Relaxed surfaces of Gd3FeO6 (Cmc21)

Miller indices refer to the conventional cell with roughly a = 9.0 Å, b = 11.3 Å, c = 5.5 Å. A slab's termination, or an adsorbate's site, needn't be the most stable one. Unless it was free, the lattice is the bulk crystal's, which may come from another functional.

A (110) slab with CO added as an adsorbate (1 C, 8 Fe, 24 Gd and 49 O atoms, net moment 72 μB), relaxed in r2SCAN+U with the first 24 atoms held:
82
Lattice="-5.5004 7.1995 0 -5.5089 -7.1995 0 0 0 28.8616" pbc="T T F"
O -3.97 -4.335 6.668
O -3.968 2.864 6.667
O -9.585 -1.136 6.909
O -4.081 -1.135 6.909
Gd -8.67 0.82 6.92
Gd -3.165 0.821 6.919
Fe -8.737 -2.742 7.395
Fe -3.232 -2.742 7.395
O -6.917 -2.602 7.767
O -6.912 4.599 7.766
O -6.993 0.821 8.249
O -1.488 0.821 8.247
Gd -5.707 -4.432 8.338
Gd -5.704 2.767 8.337
O -9.779 0.996 8.752
O -4.274 0.996 8.753
Gd -5.525 -0.957 8.869
Gd -5.521 6.243 8.868
O -4.18 -2.913 9.1
O -4.176 4.286 9.1
O -6.886 -4.292 10.289
O -6.882 2.908 10.288
Gd -8.248 0.891 10.432
Gd -2.744 0.891 10.432
O -6.998 -1.014 10.646
O -1.488 -1.015 10.655
O -9.751 -0.783 10.914
O -4.247 -0.78 10.895
Gd -8.49 -2.653 11.037
Gd -2.986 -2.652 11.037
O -4.042 -4.703 11.66
O -4.038 2.509 11.656
Fe -5.907 -4.518 11.887
Fe -5.904 2.692 11.887
Gd -5.739 -0.816 12.546
O -6.895 1.194 12.481
O -1.389 1.181 12.478
Gd -5.726 6.377 12.567
O -6.732 -3.144 12.906
O -6.718 4.067 12.909
O -3.974 -2.45 13.431
O -3.974 4.754 13.491
Gd -8.487 2.432 13.806
Gd -2.989 2.416 13.793
O -9.648 0.419 13.904
O -4.147 0.411 13.864
Fe -8.664 -1.075 14.527
Fe -3.156 -1.083 14.46
O -6.792 -0.887 14.675
O -1.295 -0.906 14.733
Gd -5.766 -2.931 15.31
Gd -5.715 4.271 15.36
O -7.002 -4.826 15.45
O -7.009 2.419 15.484
O -4.258 -4.557 15.688
O -4.255 2.598 15.667
Gd -5.488 -6.483 15.944
Gd -5.526 0.699 15.918
O -9.653 -1.291 16.125
O -4.135 -1.315 16.061
O -6.983 -2.607 17.218
Gd -2.759 2.541 17.429
O -6.889 4.54 17.369
Gd -8.29 2.543 17.467
O -7.065 0.55 17.593
O -1.479 0.587 17.69
Gd -2.969 -1.14 17.981
O -4.264 0.76 18.039
O -9.76 0.876 18.04
Gd -8.584 -1.159 18.171
O -4.116 4.029 18.453
O -4.175 -2.966 18.575
Fe -6.005 -2.755 18.884
Fe -5.881 4.038 18.927
O -6.898 -4.296 19.418
Gd -5.922 0.708 19.42
Gd -5.847 -6.112 19.476
O -6.912 2.604 19.474
O -6.786 -1.255 19.711
C -6.008 5.701 20.139
O -1.623 -0.824 20.162
O -4.929 6.303 20.464

A (110) slab with CO added as an adsorbate (1 C, 8 Fe, 24 Gd and 49 O atoms, net moment 72 μB), relaxed in r2SCAN+U with the first 24 atoms held:
82
Lattice="-5.5004 7.1995 0 -5.5089 -7.1995 0 0 0 28.8616" pbc="T T F"
O -3.97 -4.335 6.668
O -3.968 2.864 6.667
O -9.585 -1.136 6.909
O -4.081 -1.135 6.909
Gd -8.67 0.82 6.92
Gd -3.165 0.821 6.919
Fe -8.737 -2.742 7.395
Fe -3.232 -2.742 7.395
O -6.917 -2.602 7.767
O -6.912 4.599 7.766
O -6.993 0.821 8.249
O -1.488 0.821 8.247
Gd -5.707 -4.432 8.338
Gd -5.704 2.767 8.337
O -9.779 0.996 8.752
O -4.274 0.996 8.753
Gd -5.525 -0.957 8.869
Gd -5.521 6.243 8.868
O -4.18 -2.913 9.1
O -4.176 4.286 9.1
O -6.886 -4.292 10.289
O -6.882 2.908 10.288
Gd -8.248 0.891 10.432
Gd -2.744 0.891 10.432
O -6.996 -1.015 10.651
O -1.491 -1.015 10.651
O -9.752 -0.781 10.904
O -4.246 -0.781 10.904
Gd -8.491 -2.654 11.038
Gd -2.986 -2.654 11.037
O -4.04 -4.697 11.658
O -4.036 2.501 11.657
Fe -5.905 -4.514 11.885
Fe -5.901 2.686 11.884
O -6.894 1.188 12.477
O -1.39 1.187 12.478
Gd -5.734 -0.817 12.554
Gd -5.731 6.381 12.555
O -6.72 -3.139 12.909
O -6.718 4.06 12.909
O -3.963 4.748 13.448
O -3.969 -2.45 13.453
Gd -8.483 2.423 13.805
Gd -2.979 2.422 13.806
O -9.648 0.422 13.88
O -4.144 0.42 13.884
Fe -8.656 -1.077 14.475
Fe -3.152 -1.079 14.483
O -6.79 -0.892 14.705
O -1.286 -0.898 14.708
Gd -5.739 -2.939 15.317
Gd -5.733 4.259 15.327
O -6.998 -4.81 15.452
O -6.994 2.385 15.455
O -4.243 -4.573 15.709
O -4.238 2.619 15.711
Gd -5.497 -6.487 15.93
Gd -5.488 0.71 15.928
O -9.635 -1.311 16.07
O -4.128 -1.307 16.082
O -6.922 -2.677 17.259
O -6.918 4.513 17.27
Gd -8.272 2.561 17.482
Gd -2.762 2.556 17.49
O -7.019 0.613 17.61
O -1.515 0.615 17.608
Gd -8.454 -1.161 18.018
Gd -2.929 -1.15 18.03
O -9.74 0.783 18.077
O -4.233 0.786 18.114
O -4.147 -2.988 18.629
O -4.152 4.208 18.6
Fe -5.978 -2.84 18.961
Fe -5.97 4.35 18.977
O -6.824 -4.446 19.448
Gd -5.912 0.789 19.44
Gd -5.881 -6.394 19.455
O -6.833 2.746 19.469
O -6.719 -1.252 19.695
O -1.189 -1.246 19.697
C -4.107 -4.761 21.138
O -3.693 -3.977 21.83

A (110) slab (8 Fe, 24 Gd and 48 O atoms, net moment 72 μB), relaxed in r2SCAN+U with the first 24 atoms held:
80
Lattice="-5.5004 7.1995 0 -5.5089 -7.1995 0 0 0 28.8616" pbc="T T F"
O -3.97 -4.335 6.668
O -3.968 2.864 6.667
O -9.585 -1.136 6.909
O -4.081 -1.135 6.909
Gd -8.67 0.82 6.92
Gd -3.165 0.821 6.919
Fe -8.737 -2.742 7.395
Fe -3.232 -2.742 7.395
O -6.917 -2.602 7.767
O -6.912 4.599 7.766
O -6.993 0.821 8.249
O -1.488 0.821 8.247
Gd -5.707 -4.432 8.338
Gd -5.704 2.767 8.337
O -9.779 0.996 8.752
O -4.274 0.996 8.753
Gd -5.525 -0.957 8.869
Gd -5.521 6.243 8.868
O -4.18 -2.913 9.1
O -4.176 4.286 9.1
O -6.886 -4.292 10.289
O -6.882 2.908 10.288
Gd -8.248 0.891 10.432
Gd -2.744 0.891 10.432
O -6.996 -1.015 10.651
O -1.491 -1.015 10.651
O -9.751 -0.781 10.904
O -4.247 -0.781 10.904
Gd -8.491 -2.654 11.037
Gd -2.986 -2.654 11.037
O -4.04 -4.697 11.657
O -4.036 2.502 11.657
Fe -5.905 -4.514 11.885
Fe -5.901 2.685 11.884
O -6.894 1.187 12.478
O -1.39 1.187 12.478
Gd -5.735 -0.818 12.554
Gd -5.731 6.381 12.554
O -6.721 -3.139 12.909
O -6.717 4.06 12.909
O -3.968 -2.45 13.451
O -3.964 4.749 13.451
Gd -8.483 2.424 13.805
Gd -2.978 2.424 13.805
O -9.649 0.422 13.88
O -4.144 0.422 13.881
Fe -8.657 -1.077 14.477
Fe -3.152 -1.077 14.477
O -6.79 -0.894 14.706
O -1.286 -0.894 14.706
Gd -5.738 -2.94 15.324
Gd -5.734 4.259 15.324
O -6.999 -4.813 15.455
O -6.995 2.386 15.455
O -4.243 -4.578 15.71
O -4.239 2.621 15.71
Gd -5.495 -6.487 15.925
Gd -5.491 0.712 15.925
O -9.637 -1.303 16.074
O -4.132 -1.303 16.074
O -6.925 -2.684 17.264
O -6.921 4.517 17.263
Gd -8.272 2.56 17.488
Gd -2.767 2.56 17.489
O -7.019 0.608 17.607
O -1.515 0.608 17.606
Gd -8.451 -1.162 18.024
Gd -2.946 -1.161 18.023
O -9.737 0.786 18.112
O -4.233 0.785 18.112
O -4.156 -2.989 18.597
O -4.152 4.209 18.598
Fe -5.976 -2.849 18.969
Fe -5.972 4.349 18.969
Gd -5.915 -6.413 19.44
Gd -5.912 0.787 19.439
O -6.824 -4.456 19.452
O -6.822 2.743 19.451
O -6.717 -1.256 19.695
O -1.21 -1.256 19.695
